Relaxed structures: amorphous SiO2/HfO2 with an oxide layer of 75% Be and 25% La

Each slab has the added oxide between SiO2 below and HfO2 above. Learned potentials melted, quenched and relaxed it. DFT then relaxed only its middle, for up to 12 steps.

A slab (Be6Hf24La2O105Si24), relaxed in r2SCAN:
161
Lattice="10.5 0 0 0 10.5 0 0 0 28" pbc="T T F"
O 6.974 1.133 5.137
O 4.211 0.313 5.318
O 9.504 0.503 5.328
O 8.792 3.213 5.327
O 1.548 0.157 5.362
Si 8.408 1.641 5.726
O 10.424 8.464 5.855
Si 5.689 0.572 5.988
Si 2.854 0.858 6.034
O 9.564 5.928 5.976
Si 0.152 10.073 6.021
O 3.076 2.492 6.109
Si 8.686 4.574 6.273
O 7.142 5.053 6.254
O 6.045 9.573 6.482
Si 9.586 7.378 6.753
O 4.683 4.481 6.871
O 8.088 7.968 6.852
O 5.433 1.809 7.025
Si 4.251 2.934 7.17
Si 5.97 5.375 7.318
O 8.391 1.663 7.361
O 5.741 6.997 7.397
Si 6.633 8.383 7.395
O 2.651 0.529 7.644
O 0.504 2.255 7.699
O 0.215 10.229 7.657
O 9.149 4.119 7.766
Si 9.465 2.589 8.163
Si 1.196 0.878 8.278
O 10.138 7.206 8.286
O 3.826 2.789 8.71
O 6.43 4.784 8.754
O 6.766 9.087 8.837
O 9.26 2.036 9.642
O 1.044 1.012 9.904
Si 10.086 7.453 9.907
Si 4.403 2.345 10.167
O 9.01 8.668 10.217
O 6.014 2.759 10.259
Si 6.603 4.264 10.261
Si 7.409 8.897 10.294
O 4.506 0.745 10.386
O 1.015 7.742 10.601
Be 8.284 2.381 10.768
O 8.11 3.95 10.788
O 9.552 6.144 10.766
O 6.727 7.595 10.934
Si 0.092 1.861 11.032
O 0.322 3.517 10.978
O 6.923 10.193 11.146
O 3.538 3.156 11.212
Be 9.586 4.548 11.193
O 5.846 5.234 11.288
Si 5.378 0.142 11.62
La 2.301 4.838 11.778
O 9.069 1.639 11.868
Si 6.41 6.536 12.092
Be 1.218 7.862 12.103
O 4.569 9.331 12.079
O 0.959 1.344 12.374
Be 9.29 6.439 12.392
O 2.621 7.707 12.746
O 5.687 1.193 12.77
O 9.684 4.906 12.853
O 7.764 6.273 12.925
O 5.155 6.959 13.004
O 10.291 7.603 12.975
Si 4.114 8.193 13.097
La 7.643 1.014 13.723
O 7.025 3.8 13.709
O 2.959 4.764 13.744
Si 0.967 0.612 13.779
Si 8.489 4.532 13.898
O 10.228 10 14.005
O 2.353 10.388 14.102
O 6.984 9.347 14.209
Si 10.26 8.368 14.45
O 9.191 3.092 14.566
O 4.383 8.741 14.704
O 0.851 1.696 15.029
O 1.171 7.944 15.112
O 8.211 5.315 15.335
Si 0.037 3.062 15.441
O 4.628 3.126 15.401
O 0.936 4.35 15.413
Si 5.893 9.326 15.354
Hf 6.206 4.356 15.486
Hf 2.96 4.484 15.647
O 9.161 7.98 15.575
O 4.788 5.729 15.669
Hf 2.425 9.265 15.732
O 5.698 0.359 15.876
O 6.316 8.386 16.696
O 0.707 9.992 16.789
O 6.583 2.981 16.932
Hf 8.49 6.658 16.912
O 3.186 0.357 17.045
Hf 4.757 1.816 17.017
O 10.29 2.68 17.023
O 2.837 2.82 17.034
O 2.652 6.017 17.031
O 3.48 8.366 17.206
O 6.716 5.643 17.439
Hf 1.449 1.41 17.502
Hf 4.593 6.642 17.465
O 10.061 5.746 17.632
Be 1.47 6.288 18.128
O 8.61 10.252 18.468
O 5.281 0.035 18.568
Hf 6.899 9.296 18.577
Hf 10.447 9.293 18.578
Hf 6.493 3.983 18.685
Hf 10.356 3.999 18.664
Hf 3.545 9.59 18.745
O 4.513 5.117 18.79
O 8.378 7.715 18.763
O 1.222 7.705 18.909
O 5.079 2.56 18.998
O 8.428 3.383 19.046
O 1.18 2.486 19.146
O 1.624 5.059 19.088
O 5.026 7.95 19.121
O 1.566 10.44 19.064
Be 3.102 4.651 19.369
O 3.198 3.794 20.723
O 6.709 3.792 20.726
O 10.206 3.793 20.726
O 3.202 9.041 20.718
O 6.71 9.041 20.72
O 10.204 9.042 20.719
O 3.2 1.265 20.918
O 6.706 1.264 20.915
O 10.203 1.265 20.921
O 3.204 6.513 20.918
O 6.702 6.512 20.915
O 10.201 6.513 20.919
Hf 1.452 2.381 21.209
Hf 4.953 2.378 21.202
Hf 8.454 2.382 21.207
Hf 1.452 7.628 21.2
Hf 4.954 7.628 21.203
Hf 8.453 7.63 21.201
Hf 3.201 5.042 22.31
Hf 6.702 5.044 22.309
Hf 10.202 5.043 22.312
Hf 3.201 10.289 22.305
Hf 6.705 10.293 22.305
Hf 10.202 10.29 22.306
O 1.452 0.936 22.736
O 4.953 0.937 22.728
O 8.452 0.939 22.734
O 1.454 3.746 22.686
O 4.949 3.747 22.674
O 8.457 3.748 22.684
O 1.451 6.189 22.733
O 4.954 6.19 22.736
O 8.449 6.191 22.733
O 1.455 8.993 22.675
O 4.954 8.996 22.674
O 8.456 8.996 22.676

A slab (Be6Hf24La2O105Si24), relaxed in r2SCAN:
161
Lattice="10.5 0 0 0 10.5 0 0 0 28" pbc="T T F"
O 3.003 5.303 5.128
O 2.218 7.992 5.161
O 0.328 6.162 5.361
O 0.389 10.054 5.398
O 3.007 0.001 5.691
O 3.948 2.685 5.682
Si 1.937 6.441 5.666
O 8.006 0.011 5.819
O 5.602 4.932 5.908
O 9.13 8.247 5.887
Si 1.809 9.397 5.923
Si 4.059 4.326 5.974
O 8.254 5.712 6.126
Si 9.542 6.713 6.239
Si 9.46 9.825 6.182
Si 3.913 1.186 6.4
O 5.473 0.71 6.556
Si 6.841 5.403 6.905
Si 6.946 0.243 7.062
O 2.064 6.485 7.291
O 3.537 4.511 7.455
O 1.465 8.93 7.486
O 6.519 6.773 7.729
O 9.767 10.467 7.672
O 3.166 1.264 7.846
O 10.076 6.903 7.766
O 6.835 9.361 7.932
O 7.665 1.368 8.014
O 7.048 4.171 7.961
Si 1.074 7.456 8.126
Si 9.141 1.09 8.688
O 1.26 4.388 8.691
Si 6.793 7.977 8.787
O 10.055 2.446 8.924
O 5.342 2.586 8.937
Si 2.825 4.652 8.856
Si 3.882 1.946 9.178
Si 6.333 3.817 9.374
O 3.385 5.954 9.6
Si 0.177 3.687 9.71
O 1.035 7.289 9.735
O 5.447 7.809 9.695
O 3.173 3.304 9.82
O 8.072 7.835 9.763
O 5.705 5.147 10.079
O 9.878 5.071 10.1
O 9.17 0.385 10.175
O 3.897 0.744 10.221
Si 4.744 6.475 10.36
O 7.359 3.208 10.461
Si 0.327 6.229 10.789
O 0.807 2.945 10.977
Si 8.262 7.759 11.368
O 1.468 5.488 11.66
O 9.785 7.157 11.699
Si 9.022 0.226 11.798
Si 3.617 0.34 11.751
O 4.334 6.955 11.825
Si 7.817 2.99 11.986
Hf 2.296 3.659 12.029
O 2.976 9.395 12.015
O 7.146 6.941 12.148
O 8.328 9.239 12.052
O 7.961 1.397 12.22
O 2.71 1.522 12.421
O 9.117 3.816 12.41
Be 3.905 8.244 12.438
O 5.08 0.248 12.495
O 4.232 4.08 12.468
O 10.277 0.146 12.829
O 6.774 3.739 13.096
Be 6.816 6.518 13.55
Si 5.282 4.223 13.631
O 1.711 3.525 13.936
O 4.506 8.637 14.045
Si 5.129 10.228 14.032
O 5.582 5.745 14.236
La 1.528 0.715 14.297
Hf 8.756 4.407 14.285
O 10.445 5.474 14.286
La 9.913 8.072 14.251
O 8.011 6.364 14.518
O 6.586 10.431 14.622
O 8.605 2.457 14.735
O 2.359 6.125 14.652
Si 1.37 4.878 14.792
O 1.534 8.845 14.766
O 4.048 0.606 14.888
O 4.975 3.387 14.987
Hf 3.148 7.799 15.421
Hf 7.93 0.977 15.731
O 9.034 9.846 15.661
Be 5.461 5.965 15.846
Be 8.128 6.224 16.22
Hf 4.466 2.06 16.308
O 1.178 4.286 16.289
O 8.746 4.712 16.382
O 4.127 6.161 16.579
O 9.171 7.396 16.691
O 2.604 1.493 16.802
O 6.635 6.285 16.756
O 6.184 1.196 17.013
O 3.183 8.92 17.005
Be 8.683 8.945 16.971
O 9.272 1.873 17.209
Hf 10.229 3.994 17.527
O 7.14 8.942 17.664
O 3.925 3.527 17.816
Be 4.152 5.146 17.84
O 9.689 9.423 18.149
Hf 6.25 7.119 18.596
Hf 6.173 10.385 18.636
Hf 9.908 0.823 18.721
Hf 2.634 2.131 18.691
O 0.739 2.679 18.722
O 0.186 5.502 18.67
Hf 9.939 7.363 18.658
O 1.334 7.913 18.852
Hf 2.859 9.075 18.92
O 4.949 8.713 19.044
O 4.26 0.693 19.095
O 4.755 5.827 19.106
O 1.438 0.292 19.178
O 8.062 6.453 19.199
O 7.961 0.593 19.279
O 2.829 7.24 20.84
O 6.332 7.244 20.839
O 9.836 7.241 20.837
O 2.829 1.993 20.856
O 6.326 1.993 20.852
O 9.827 1.995 20.853
O 2.832 4.711 21.039
O 6.331 4.714 21.032
O 9.831 4.713 21.037
O 2.83 9.966 21.044
O 6.329 9.967 21.047
O 9.832 9.967 21.041
Hf 1.081 0.582 21.335
Hf 4.58 0.583 21.339
Hf 8.081 0.583 21.336
Hf 1.082 5.828 21.319
Hf 4.581 5.83 21.318
Hf 8.081 5.831 21.317
Hf 2.831 3.246 22.438
Hf 6.33 3.249 22.433
Hf 9.829 3.247 22.435
Hf 2.83 8.489 22.427
Hf 6.331 8.491 22.429
Hf 9.832 8.49 22.425
O 1.076 1.948 22.81
O 4.582 1.951 22.813
O 8.078 1.953 22.809
O 1.08 7.192 22.795
O 4.584 7.197 22.791
O 8.083 7.198 22.791
O 1.081 4.391 22.853
O 4.582 4.395 22.853
O 8.078 4.397 22.852
O 1.081 9.634 22.857
O 4.577 9.638 22.862
O 8.084 9.639 22.857

A slab (Be6Hf24La2O105Si24), relaxed in r2SCAN:
161
Lattice="10.5 0 0 0 10.5 0 0 0 28" pbc="T T F"
O 7.656 1.917 5.432
O 2.867 2.865 5.396
O 5.545 3.432 5.363
O 0.218 3.483 5.358
O 0.972 0.906 5.495
O 0.403 8.743 5.551
O 8.999 10.304 5.551
O 10.279 6.094 5.669
O 8.203 4.44 5.767
Si 1.363 2.436 5.885
Si 7.058 3.302 5.979
Si 9.795 4.607 6.118
O 2.228 7.192 6.081
Si 0.024 10.211 6.073
Si 4.264 2.882 6.242
Si 7.805 0.562 6.296
Si 0.621 7.326 6.292
O 6.435 10.212 6.292
O 4.045 9.175 6.542
O 4.459 1.349 6.771
Si 3.308 7.849 7.09
Si 5.028 10.358 7.074
O 4.31 6.599 7.38
O 1.403 2.57 7.506
O 4.238 3.925 7.5
O 6.815 3.069 7.55
O 10.083 4.404 7.73
O 0.079 10.281 7.71
O 8.265 0.832 7.841
O 2.075 5.135 7.911
O 0.199 7.421 7.876
Si 3.682 5.298 8.133
Si 1.043 3.939 8.306
O 2.537 8.238 8.479
O 5.268 10.115 8.654
Si 9.358 0.05 8.762
Si 7.008 3.372 9.089
O 8.862 9.007 9.053
Si 1.115 7.881 9.18
O 6.824 4.948 9.399
O 8.487 3.055 9.691
O 4.039 5.56 9.693
O 6.576 8.326 9.817
O 5.96 2.448 9.939
O 1.127 3.55 9.872
Si 5.348 9.317 10.049
O 0.795 9.25 10.073
O 9.492 0.772 10.154
O 1.149 6.778 10.349
Si 8.091 8.308 10.264
O 4.274 8.204 10.542
O 8.403 6.752 10.595
Si 7.268 5.605 10.824
Si 4.418 6.587 10.917
O 1.608 1.106 10.98
O 5.631 0.023 11.126
Si 1.136 2.64 11.197
Si 5.98 1.594 11.311
Si 8.605 3.013 11.301
Si 1.086 10.133 11.393
Be 8.915 0.251 11.464
O 5.921 6.215 11.458
O 8.287 9.245 11.603
O 7.641 1.695 11.823
O 7.908 4.414 11.779
O 10.119 2.804 11.862
O 3.413 6.315 12.118
O 2.182 3.177 12.33
Hf 1.524 6.834 12.337
O 2.134 9.238 12.288
O 5.002 2.248 12.412
O 10.24 10.335 12.354
Be 9.503 8.936 12.547
Be 3.667 2.967 12.924
O 10.139 7.667 12.911
O 0.948 5.259 13.396
Be 1.416 3.818 13.623
Si 2.434 9.246 13.984
O 1.984 7.693 14.255
O 4.004 9.392 14.328
O 3.726 3.419 14.364
O 1.501 10.446 14.507
O 8.613 0.714 14.916
La 5.926 2.22 14.878
O 1.088 2.96 14.865
La 10.276 6.63 15.022
Hf 0.004 1.155 15.152
O 7.561 3.731 15.169
O 6.519 7.47 15.574
O 6.227 0.011 15.947
Hf 5.175 8.892 15.916
Hf 2.771 3.521 16.203
O 4.239 2.146 16.625
O 0.693 7.838 16.671
O 10.459 0.07 16.776
O 1.3 5.25 16.812
O 8.961 5.684 16.814
O 9.458 2.208 16.855
O 3.902 5.195 16.877
Hf 8.098 0.318 17
Hf 8.112 3.783 17
O 3.337 8.76 17.009
O 8.588 8.826 17.004
O 6.838 2.292 17.303
Hf 2.546 6.888 17.345
Hf 7.38 7.195 17.32
O 1.753 2.561 17.616
O 6.43 5.315 17.871
O 5.897 8.352 17.896
Be 2.909 9.863 18.079
Hf 10.45 8.885 18.234
Si 4.842 5.217 18.344
Hf 0.323 1.539 18.378
Hf 5.229 1.709 18.356
Hf 10.434 5.58 18.387
O 6.62 0.187 18.607
O 1.516 10.266 18.595
O 4.132 0.001 18.805
O 9.481 3.797 18.792
O 4.04 6.605 18.803
O 9.276 0.126 18.87
O 4.44 3.688 18.858
O 1.354 7.05 18.886
O 9.171 7.15 18.852
Be 5.682 9.469 18.967
O 0.025 1.865 20.492
O 5.274 1.864 20.49
O 0.027 5.366 20.493
O 5.276 5.366 20.492
O 0.026 8.864 20.491
O 5.276 8.864 20.492
O 2.747 1.863 20.686
O 7.998 1.862 20.685
O 2.747 5.361 20.687
O 7.998 5.362 20.687
O 2.748 8.86 20.687
O 7.997 8.862 20.687
Hf 3.861 0.112 20.974
Hf 9.111 0.112 20.974
Hf 3.861 3.611 20.975
Hf 9.113 3.611 20.975
Hf 3.862 7.111 20.976
Hf 9.112 7.113 20.975
Hf 1.275 1.86 22.075
Hf 6.525 1.86 22.075
Hf 1.276 5.36 22.078
Hf 6.526 5.36 22.077
Hf 1.276 8.859 22.077
Hf 6.526 8.86 22.075
O 5.229 0.115 22.448
O 10.48 0.114 22.448
O 5.23 3.614 22.447
O 10.479 3.614 22.449
O 2.421 0.11 22.497
O 7.671 0.11 22.498
O 2.421 3.61 22.501
O 7.671 3.61 22.5
O 2.42 7.108 22.5
O 5.229 7.114 22.451
O 7.67 7.11 22.499
O 10.479 7.116 22.451

A slab (Be6Hf24La2O105Si24), relaxed in r2SCAN:
161
Lattice="10.5 0 0 0 10.5 0 0 0 28" pbc="T T F"
O 1.528 5.65 5.211
O 10.086 7.745 5.311
O 2.357 2.89 5.413
O 7.409 8.107 5.399
O 4.692 8.739 5.352
O 2.846 0.21 5.46
O 0.362 1.265 5.487
O 3.949 4.829 5.836
O 2.122 8.178 5.831
Si 0.961 7.053 5.893
O 8.904 10.155 5.88
Si 1.901 1.433 5.975
Si 2.369 4.428 5.966
Si 8.849 8.543 6.032
O 8.444 2.309 6.112
O 6.804 4.389 6.125
Si 3.306 9.261 6.059
Si 5.981 8.136 6.162
Si 9.491 1.085 6.332
Si 5.364 5.053 6.606
O 5.612 6.641 6.646
Si 8.04 3.655 6.935
O 9.398 4.539 7.187
O 1.598 4.3 7.422
O 0.579 6.617 7.41
O 6.166 9.104 7.47
O 1.927 1.31 7.607
O 8.875 8.168 7.606
O 3.611 9.394 7.658
O 9.86 1.13 7.919
Si 0.256 5.11 7.925
O 5.057 4.369 8.037
O 7.438 3.297 8.413
Si 4.966 9.235 8.549
Si 0.757 1.27 8.724
Si 6.055 3.77 9.166
Si 9.178 8.138 9.198
O 4.773 0.034 9.507
O 0.285 5.214 9.513
O 5.091 7.989 9.585
O 0.259 8.06 9.559
O 1.109 0.007 9.703
O 5.262 2.505 9.744
O 0.76 2.554 9.657
O 8.404 6.844 9.839
O 8.779 9.451 10.122
O 6.268 4.81 10.322
O 2.678 8.352 10.311
Si 1.223 9.054 10.395
Si 4.502 1.327 10.456
O 2.975 1.784 10.886
Si 4.114 7.906 10.875
Si 1.55 2.56 11.071
Si 0.561 5.253 11.096
O 1.706 4.134 11.438
Be 5.835 5.783 11.352
Si 8.409 6.36 11.419
O 4.347 6.445 11.572
O 9.516 5.186 11.686
O 6.868 9.243 11.683
Si 8.478 9.256 11.723
O 5.232 0.931 11.843
O 1.223 6.52 11.847
O 0.843 9.113 12.002
O 0.463 2.049 12.148
O 9.15 7.73 12.11
O 4.368 8.945 12.13
O 7.017 6.287 12.171
Si 5.617 9.97 12.386
Be 0.316 7.6 12.507
O 9.009 10.165 12.929
Si 0.119 2.251 13.745
La 3.071 6.518 13.669
O 6.03 10.207 13.91
O 0.619 7.576 14.061
Hf 0.354 9.785 14.052
O 9.115 2 14.227
O 1.101 1.063 14.315
O 0.511 3.736 14.281
O 5.048 7.899 14.838
Hf 7.708 0.692 14.959
O 6.445 2.208 15.019
O 2.883 4.801 15.089
O 6.06 4.897 15.119
Be 5.669 9.322 15.117
Be 1.648 3.916 15.233
O 9.446 9.825 15.442
Be 0.987 7.681 15.566
O 1.709 9.067 15.594
Si 6.198 3.484 15.944
Hf 6.088 6.672 15.969
O 6.659 9.787 16.168
La 9.588 4.677 16.515
O 0.925 6.553 16.604
O 7.998 6.525 16.652
O 4.786 3.236 16.796
O 1.358 3.66 16.76
O 4.088 0.449 16.925
O 8.264 1.163 16.917
O 7.502 3.679 16.932
O 4.479 6.034 16.979
O 0.898 0.885 17.134
Hf 3.203 4.433 17.232
Hf 2.451 10.022 17.328
Hf 9.63 10.189 17.448
O 5.973 8.061 17.775
Be 6.644 9.616 17.763
O 0.506 8.909 18.142
O 8.179 9.045 18.246
O 2.953 8.283 18.285
O 9.765 3.338 18.448
Hf 4.61 1.679 18.504
Hf 1.093 7.118 18.538
Hf 0.998 2.212 18.595
Hf 7.957 2.269 18.586
Hf 7.885 7.123 18.594
O 2.929 3.032 18.654
Hf 4.5 7.097 18.682
O 6.183 0.257 18.895
O 2.746 5.758 18.928
O 9.738 6.192 18.889
O 6.151 2.847 18.982
O 2.664 0.56 19.113
O 9.716 0.846 19.125
O 6.274 5.972 19.135
O 0.987 1.776 20.712
O 4.488 1.775 20.714
O 7.99 1.777 20.713
O 0.99 7.024 20.711
O 4.489 7.025 20.709
O 7.988 7.027 20.711
O 0.993 4.499 20.908
O 4.491 4.498 20.908
O 7.99 4.5 20.907
O 0.995 9.75 20.909
O 4.491 9.748 20.909
O 7.99 9.75 20.908
Hf 2.743 0.363 21.199
Hf 6.241 0.364 21.198
Hf 9.742 0.363 21.196
Hf 2.741 5.613 21.195
Hf 6.241 5.614 21.195
Hf 9.741 5.613 21.194
Hf 0.991 3.027 22.297
Hf 4.491 3.028 22.298
Hf 7.991 3.028 22.296
Hf 0.992 8.277 22.296
Hf 4.49 8.276 22.296
Hf 7.99 8.277 22.295
O 2.739 1.735 22.668
O 6.241 1.735 22.668
O 9.741 1.731 22.668
O 2.741 4.176 22.725
O 6.242 4.175 22.722
O 9.741 4.173 22.719
O 2.743 6.984 22.665
O 6.239 6.984 22.666
O 9.74 6.981 22.666
O 2.741 9.425 22.727
O 6.241 9.425 22.724
O 9.742 9.421 22.719

A slab (Be6Hf24La2O105Si24), relaxed in r2SCAN:
161
Lattice="10.5 0 0 0 10.5 0 0 0 28" pbc="T T F"
O 2.196 9.582 5.183
O 3.457 1.497 5.323
O 4.907 9.695 5.342
O 2.229 6.995 5.468
O 3.56 4.339 5.566
O 10.252 8.343 5.699
Si 3.481 10.419 5.754
Si 1.383 8.343 5.902
O 7.583 8.795 5.953
Si 2.72 5.62 6.232
Si 3.714 2.834 6.252
Si 6.082 9.27 6.418
O 9.355 0.16 6.538
O 10.402 2.577 6.463
O 1.267 4.969 6.553
Si 9.071 9.065 6.609
O 5.261 2.635 6.773
O 6.335 0.138 7.234
Si 0.986 3.529 7.227
Si 9.438 1.567 7.319
O 2.467 2.821 7.349
O 5.471 8.047 7.282
O 3.37 10.364 7.394
O 7.912 2.169 7.472
O 3.667 6.087 7.479
O 1.453 8.596 7.508
Si 6.341 1.71 7.589
O 9.073 8.654 8.198
Si 4.519 7.212 8.291
Si 2.511 9.425 8.412
O 0.241 3.894 8.6
O 10.253 1.353 8.713
O 9.43 6.233 8.939
O 3.45 8.221 9.002
O 5.861 1.857 9.128
O 8.068 4.105 9.443
Si 9.545 4.685 9.378
O 5.474 6.683 9.467
Si 9.262 7.7 9.458
O 1.771 10.348 9.503
Si 0.627 0.881 10.024
O 7.898 7.719 10.3
O 0.111 7.999 10.292
Be 7.096 4.333 10.548
Si 5.424 2.012 10.662
Si 6.459 7.105 10.707
O 1.354 2.121 10.795
O 3.882 2.521 10.788
O 10.065 4.618 10.913
O 10.25 0.28 11.243
O 6.322 3.201 11.317
O 5.533 0.56 11.372
O 6.626 5.632 11.389
O 5.898 8.405 11.535
Si 2.562 2.703 11.684
O 2.084 4.373 11.814
Si 0.545 7.973 11.859
O 7.923 10.313 12.008
Si 0.5 4.895 12.134
O 1.859 8.781 12.144
Si 6.375 9.877 12.095
Be 3.371 5.386 12.375
Be 6.052 4.327 12.512
O 0.689 6.45 12.47
Si 9.443 10.144 12.499
O 9.749 8.567 12.616
O 3.539 6.816 12.825
O 4.462 4.422 12.921
Be 3.001 8.274 12.987
O 2.747 2.266 13.24
O 10.217 4.326 13.456
O 7.222 4.35 13.556
O 6.128 9.856 13.665
O 9.893 0.213 14.001
O 3.499 9.433 13.989
Be 3.463 3.53 14.085
Si 8.626 4.284 14.271
O 2.303 4.578 14.571
Si 4.951 9.624 14.723
La 4.431 5.981 14.847
O 8.97 5.706 15.056
La 2.343 0.719 15.224
O 8.896 2.989 15.157
Hf 0.669 5.522 15.198
O 1.818 7.128 15.245
O 8.897 8.584 15.24
O 4.424 3.42 15.353
O 5.271 8.196 15.429
O 4.818 0.546 15.518
Si 9.565 10 15.49
O 0.512 9.755 16.343
O 8.645 0.462 16.438
Hf 8.379 7.159 16.514
O 6.555 6.087 16.631
Hf 5.227 2.325 16.792
O 0.127 4.329 16.797
O 3.617 6.497 17.036
O 10.439 6.898 16.961
O 3.399 9.216 17.017
Hf 9.181 2.565 17.104
O 7.071 3.201 17.112
O 0.555 1.745 17.229
O 3.233 1.708 17.247
Hf 1.852 7.775 17.181
O 7.114 8.625 17.281
Hf 5.299 7.738 17.489
Be 1.883 2.212 18.119
O 5.602 0.833 18.189
Hf 6.915 4.873 18.344
O 8.5 6.205 18.359
Hf 7.444 10.288 18.437
Hf 0.163 0.029 18.516
Hf 3.652 0.022 18.529
O 5 3.664 18.516
Hf 10.394 5.363 18.49
Hf 3.486 5.121 18.589
O 1.752 6.277 18.649
O 8.871 1.186 18.743
O 1.981 3.656 18.849
O 8.934 3.801 18.843
O 5.332 6.183 18.88
O 1.624 8.974 18.869
O 9.041 9.103 18.925
O 5.169 9.002 19.006
O 1.884 0.972 19.125
O 0.077 4.868 20.581
O 3.577 4.867 20.583
O 7.079 4.869 20.582
O 0.077 10.116 20.564
O 3.574 10.115 20.563
O 7.076 10.116 20.565
O 0.079 2.345 20.772
O 3.582 2.342 20.772
O 7.081 2.345 20.773
O 0.078 7.59 20.764
O 3.579 7.59 20.766
O 7.078 7.59 20.765
Hf 1.828 8.707 21.048
Hf 5.329 8.707 21.048
Hf 8.829 8.706 21.048
Hf 1.83 3.459 21.068
Hf 5.33 3.459 21.069
Hf 8.829 3.461 21.068
Hf 0.079 0.87 22.151
Hf 3.58 0.868 22.151
Hf 7.08 0.87 22.152
Hf 0.078 6.126 22.161
Hf 3.578 6.127 22.162
Hf 7.078 6.127 22.162
O 1.826 4.835 22.537
O 5.328 4.835 22.536
O 8.827 4.835 22.537
O 1.83 10.082 22.516
O 5.327 10.081 22.515
O 8.831 10.079 22.516
O 1.83 2.02 22.588
O 5.332 2.019 22.59
O 8.83 2.019 22.59
O 1.827 7.276 22.581
O 5.328 7.277 22.583
O 8.828 7.276 22.583

A slab (Be6Hf24La2O105Si24), relaxed in r2SCAN:
161
Lattice="10.5 0 0 0 10.5 0 0 0 28" pbc="T T F"
O 2.8 1.732 5.149
O 3.78 4.45 5.242
O 2.109 9.531 5.382
O 5.702 6.305 5.497
O 2.849 6.98 5.574
Si 3.501 2.99 5.931
Si 4.111 5.93 5.893
O 8.087 7.658 5.968
Si 2.239 0.499 6.08
Si 1.842 8.138 6.223
O 0.204 7.961 6.28
O 4.866 2.257 6.421
O 8.111 5.045 6.37
Si 7.133 6.383 6.37
O 0.777 1.049 6.507
O 9.102 10.183 6.485
Si 9.228 8.556 6.737
O 8.94 2.442 6.795
Si 9.775 1.052 7.094
O 2.535 3.349 7.196
O 3.264 0.193 7.361
Si 8.142 3.76 7.395
O 4.159 5.885 7.517
O 6.579 3.515 7.673
O 2.259 8.384 7.792
Si 5.511 2.351 7.896
O 6.653 6.576 7.912
O 4.837 8.443 7.926
O 8.918 8.432 8.328
Si 3.508 9.333 8.255
Si 5.133 6.892 8.36
O 6.283 1.079 8.541
O 9.939 0.973 8.714
Si 2.794 3.078 8.765
O 8.663 4.085 8.906
O 4.367 2.756 8.965
O 1.953 1.813 9.228
O 2.685 4.4 9.713
Si 0.486 1.541 9.794
O 4.68 6.332 9.841
O 3.631 9.736 9.79
Si 8.458 8.691 9.908
Si 6.864 0.966 10.037
O 7.766 10.156 10.099
O 10.417 2.952 10.278
Si 8.864 3.403 10.334
O 7.755 2.226 10.488
O 7.287 7.74 10.546
Si 3.885 5.109 10.609
O 5.476 1.068 10.924
Be 4.312 10.391 10.933
O 9.707 8.584 10.954
O 0.644 0.588 11.059
O 4.875 4.005 11.236
Be 4.979 2.529 11.565
O 8.806 4.252 11.691
O 2.991 5.804 11.85
Si 6.784 7.561 12.114
O 1.575 8.381 12.111
O 5.19 7.466 12.227
Si 0.022 8.643 12.359
O 4.046 10.001 12.418
Si 0.561 1.046 12.621
O 9.981 2.21 12.846
O 7.506 6.274 12.778
O 4.423 2.082 12.943
O 0.613 4.721 12.851
Hf 3.353 7.878 12.877
Si 9.758 3.822 12.968
Si 2.141 5.17 13.18
O 7.451 8.638 13.191
O 10.409 10.133 13.182
O 1.932 1.463 13.253
Si 4.757 0.554 13.48
Be 2.988 2.511 13.468
O 9.876 7.819 13.634
O 6.309 0.461 13.681
O 2.916 3.955 13.828
Be 8.358 7.233 13.83
Be 7.366 9.968 14.021
O 2.265 6.491 14.106
O 8.92 3.988 14.31
La 6.896 4.725 14.472
O 3.965 8.509 14.634
O 3.967 0.557 14.928
O 8.039 6.564 15.2
O 8.381 10.345 15.156
Hf 10.145 9.371 15.289
O 1.639 9.517 15.276
Si 3.225 9.668 15.462
La 1.471 6.233 16.64
O 9.938 7.886 16.61
O 6.507 2.179 16.834
O 6.584 4.94 16.898
O 3.418 4.753 17.029
O 9.932 5.098 17.019
O 3.593 9.856 17.014
O 10.092 10.495 17.024
Hf 8.127 0.833 17.121
O 3.33 7.388 17.1
O 6.488 10.168 17.12
Hf 8.347 6.448 17.202
O 6.502 7.438 17.197
Hf 4.867 1.043 17.474
O 2.973 1.787 17.481
Hf 4.89 6.265 17.59
Be 1.688 1.221 18.185
O 8.562 2.582 18.204
O 1.034 2.546 18.543
Hf 6.693 3.623 18.469
Hf 10.167 9.06 18.547
Hf 3.035 3.582 18.574
Hf 10.098 3.914 18.629
O 1.267 7.871 18.569
O 8.486 7.862 18.711
Hf 3.098 8.76 18.658
Hf 6.588 8.856 18.652
O 4.949 2.569 18.805
O 1.424 5.009 19
O 8.265 5.077 19.023
O 1.494 10.399 18.997
O 8.309 10.389 18.967
O 4.974 5.02 19.112
O 4.851 7.733 19.063
O 4.877 10.323 19.103
O 3.13 3.92 20.709
O 6.63 3.919 20.711
O 10.129 3.921 20.713
O 3.13 9.169 20.71
O 6.629 9.17 20.711
O 10.128 9.171 20.709
O 3.13 1.196 20.906
O 6.63 1.197 20.907
O 10.13 1.197 20.907
O 3.13 6.447 20.907
O 6.631 6.446 20.907
O 10.131 6.449 20.903
Hf 1.379 0.085 21.192
Hf 4.88 0.084 21.194
Hf 8.379 0.085 21.194
Hf 1.379 5.335 21.195
Hf 4.88 5.335 21.195
Hf 8.38 5.334 21.195
Hf 3.13 2.67 22.293
Hf 6.63 2.671 22.295
Hf 10.13 2.67 22.295
Hf 3.13 7.92 22.294
Hf 6.631 7.919 22.294
Hf 10.13 7.919 22.293
O 1.379 1.524 22.718
O 4.88 1.524 22.719
O 8.38 1.526 22.719
O 1.383 3.965 22.667
O 4.876 3.965 22.668
O 8.377 3.966 22.669
O 1.379 6.774 22.719
O 4.881 6.774 22.719
O 8.383 6.774 22.719
O 1.378 9.215 22.665
O 4.879 9.214 22.668
O 8.379 9.215 22.667
